Relaxed structures from a DFT study of hexafluoroacetylacetone (enol) adsorbed on a free monolayer of MoS2

They can include metastable forms and reference structures, such as a clean host or a free molecule. Learned potentials proposed many of the starting structures, and made any amorphous part.

A slab (C5F6H2Mo16O2S32), relaxed in r2SCAN+rVV10 with the first atom held:
63
Lattice="12.6927 0 0 -6.3464 10.9922 0 0 0 24" pbc="T T F"
S 1.587 0.916 5
S 4.759 0.913 5.002
S 7.932 0.912 5.002
S 11.106 0.913 5
S 0 3.663 5.001
S 3.172 3.662 5.002
S 6.344 3.66 4.999
S 9.521 3.66 4.998
S -1.586 6.411 5.002
S 1.586 6.41 5.004
S 4.758 6.409 5
S 7.934 6.41 4.997
S -3.171 9.159 5
S 0.001 9.158 5.004
S 3.172 9.157 5.002
S 6.348 9.157 5
Mo 0 1.83 6.555
Mo 3.173 1.83 6.557
Mo 6.346 1.829 6.557
Mo 9.518 1.83 6.556
Mo -1.587 4.578 6.556
Mo 1.586 4.577 6.558
Mo 4.76 4.577 6.556
Mo 7.933 4.577 6.551
Mo -3.174 7.327 6.555
Mo 0 7.326 6.559
Mo 3.173 7.325 6.558
Mo 6.347 7.322 6.554
Mo -4.757 10.075 6.555
Mo -1.586 10.074 6.557
Mo 1.587 10.074 6.559
Mo 4.76 10.072 6.554
S 1.586 0.915 8.112
S 4.76 0.914 8.113
S 7.932 0.915 8.114
S 11.106 0.911 8.106
S -0.002 3.661 8.114
S 3.174 3.662 8.113
S 6.348 3.662 8.111
S 9.518 3.664 8.108
S -1.589 6.41 8.113
S 1.587 6.409 8.114
S 4.76 6.408 8.111
S 7.933 6.405 8.107
S -3.172 9.159 8.112
S 0 9.159 8.115
S 3.175 9.157 8.115
S 6.35 9.156 8.105
F 9.838 2.02 10.901
F 6.218 7.414 10.977
F -4.364 7.914 11.031
O -4.963 10.495 11.244
H 0.576 0.879 11.257
O -0.311 1.362 11.339
F 9.164 0.012 11.366
C 11.486 0.418 11.449
C 6.796 9.698 11.376
C 7.141 8.205 11.549
H 4.637 9.341 11.545
C 5.423 10.075 11.458
C 10.076 0.946 11.656
F 9.915 1.302 12.94
F 7.167 7.914 12.861

A slab (C5F6H2Mo16O2S32), relaxed in r2SCAN+rVV10 with the first atom held:
63
Lattice="12.6927 0 0 -6.3464 10.9922 0 0 0 24" pbc="T T F"
S 1.587 0.916 5
S 4.76 0.915 5
S 7.934 0.916 4.998
S 11.108 0.917 4.999
S 0 3.664 5
S 3.172 3.663 4.997
S 6.349 3.664 4.996
S 9.522 3.665 4.999
S -1.586 6.413 5.002
S 1.586 6.412 4.999
S 4.761 6.413 4.995
S 7.935 6.414 5
S -3.17 9.161 5.002
S 0 9.16 5.001
S 3.176 9.16 4.999
S 6.349 9.162 4.998
Mo 4.761 4.58 6.549
Mo 0.001 1.833 6.556
Mo 3.174 1.832 6.555
Mo 6.346 1.833 6.554
Mo 9.521 1.833 6.553
Mo -1.586 4.58 6.556
Mo 1.587 4.58 6.554
Mo 7.934 4.581 6.553
Mo -3.172 7.329 6.557
Mo 0.002 7.328 6.556
Mo 3.175 7.325 6.553
Mo 6.347 7.329 6.554
Mo -4.758 10.077 6.556
Mo -1.585 10.077 6.558
Mo 1.588 10.075 6.553
Mo 4.764 10.078 6.553
S 1.588 0.917 8.112
S 4.761 0.919 8.112
S 7.934 0.915 8.104
S 11.107 0.918 8.11
S 0.002 3.664 8.111
S 3.176 3.665 8.109
S 6.346 3.668 8.105
S 9.519 3.664 8.111
S -1.585 6.412 8.112
S 1.589 6.411 8.11
S 4.761 6.407 8.105
S 7.932 6.412 8.111
S -3.172 9.162 8.113
S 0.004 9.161 8.114
S 3.178 9.159 8.104
S 6.349 9.161 8.111
F 6.722 2.096 10.903
F 3.038 7.455 10.985
F 5.155 7.931 11.028
H 10.139 0.915 11.237
O 4.587 10.521 11.231
F 6.028 0.09 11.35
O 9.257 1.408 11.32
C 8.353 0.473 11.439
C 3.644 9.734 11.37
C 3.973 8.239 11.549
H 1.483 9.402 11.549
C 2.276 10.127 11.455
C 6.949 1.013 11.649
F 6.788 1.358 12.936
F 4.002 7.954 12.863

A slab (C5F6H2Mo16O2S32), relaxed in r2SCAN+rVV10 with the first atom held:
63
Lattice="12.6927 0 0 -6.3464 10.9922 0 0 0 24" pbc="T T F"
S 1.587 0.916 5
S 4.758 0.916 5.002
S 7.929 0.915 5
S 11.104 0.916 4.996
S -0.001 3.664 5
S 3.171 3.663 5.002
S 6.343 3.663 5.001
S 9.517 3.663 4.999
S -1.588 6.412 5
S 1.583 6.41 5
S 4.756 6.41 4.999
S 7.931 6.413 5
S -3.174 9.16 5
S -0.003 9.159 5
S 3.169 9.158 4.997
S 6.345 9.159 4.996
Mo 4.757 10.075 6.549
Mo -0.002 1.831 6.553
Mo 3.172 1.831 6.558
Mo 6.345 1.831 6.558
Mo 9.518 1.829 6.554
Mo -1.588 4.579 6.554
Mo 1.584 4.579 6.557
Mo 4.757 4.58 6.556
Mo 7.929 4.579 6.554
Mo -3.173 7.329 6.555
Mo -0.002 7.327 6.556
Mo 3.17 7.327 6.554
Mo 6.342 7.329 6.553
Mo -4.761 10.075 6.554
Mo -1.588 10.075 6.557
Mo 1.584 10.075 6.554
S 1.583 0.914 8.111
S 4.758 0.915 8.113
S 7.932 0.913 8.111
S 11.106 0.912 8.105
S -0.004 3.662 8.112
S 3.171 3.663 8.113
S 6.345 3.665 8.114
S 9.516 3.663 8.104
S -1.588 6.41 8.111
S 1.585 6.412 8.112
S 4.756 6.412 8.11
S 7.931 6.414 8.105
S -3.174 9.16 8.112
S -0.002 9.159 8.112
S 3.172 9.16 8.109
S 6.34 9.162 8.106
F 9.818 1.912 10.891
F 6.334 7.065 10.978
F -4.868 8.641 11.018
H -2.144 5.448 11.278
O -2.931 6.835 11.26
F 7.742 2.329 11.361
O -2.169 4.438 11.358
C 8.602 6.424 11.378
C 9.257 4.135 11.453
H 7.212 4.732 11.529
C 8.241 5.046 11.453
C 7.482 7.47 11.545
C 9.007 2.649 11.652
F 9.236 2.323 12.934
F 7.247 7.649 12.857

A slab (C5F6H2Mo16O2S32), relaxed in r2SCAN+rVV10 with the first atom held:
63
Lattice="12.6927 0 0 -6.3464 10.9922 0 0 0 24" pbc="T T F"
S 1.587 0.916 5
S 4.76 0.916 4.997
S 7.935 0.915 4.999
S 11.107 0.916 5
S 0.001 3.664 5.001
S 3.174 3.665 5
S 6.347 3.663 5.001
S 9.521 3.664 4.999
S -1.585 6.413 5
S 1.588 6.413 5.002
S 4.76 6.412 5.003
S 7.933 6.413 5
S -3.173 9.159 4.997
S 0.003 9.159 4.999
S 3.175 9.159 5.001
S 6.347 9.16 5
Mo 0.001 1.832 6.556
Mo 3.174 1.832 6.554
Mo 6.348 1.828 6.554
Mo 9.521 1.832 6.556
Mo -1.586 4.581 6.555
Mo 1.587 4.58 6.556
Mo 4.76 4.58 6.557
Mo 7.935 4.579 6.554
Mo -3.171 7.329 6.555
Mo 0.001 7.329 6.557
Mo 3.174 7.328 6.559
Mo 6.346 7.329 6.557
Mo -4.758 10.076 6.555
Mo -1.585 10.076 6.551
Mo 1.588 10.076 6.555
Mo 4.76 10.076 6.556
S 1.588 0.915 8.111
S 4.758 0.913 8.107
S 7.936 0.915 8.111
S 11.107 0.916 8.112
S 0.001 3.664 8.111
S 3.172 3.663 8.111
S 6.349 3.66 8.106
S 9.522 3.664 8.111
S -1.587 6.413 8.113
S 1.586 6.412 8.113
S 4.761 6.411 8.115
S 7.934 6.411 8.106
S -3.168 9.163 8.108
S 0 9.162 8.111
S 3.174 9.161 8.113
S 6.347 9.163 8.11
F -4.571 8.222 10.889
F 6.308 1.463 10.999
F 4.775 2.999 10.995
O 8.199 3.311 11.329
F 6.051 7.756 11.339
C 7.025 3.689 11.415
H 8.945 4.717 11.359
O 8.89 5.727 11.427
C 6.625 5.057 11.473
H 5.586 5.342 11.519
C 7.614 5.996 11.488
C 5.934 2.61 11.554
C 7.321 7.477 11.655
F 5.701 2.393 12.86
F 7.522 7.837 12.932
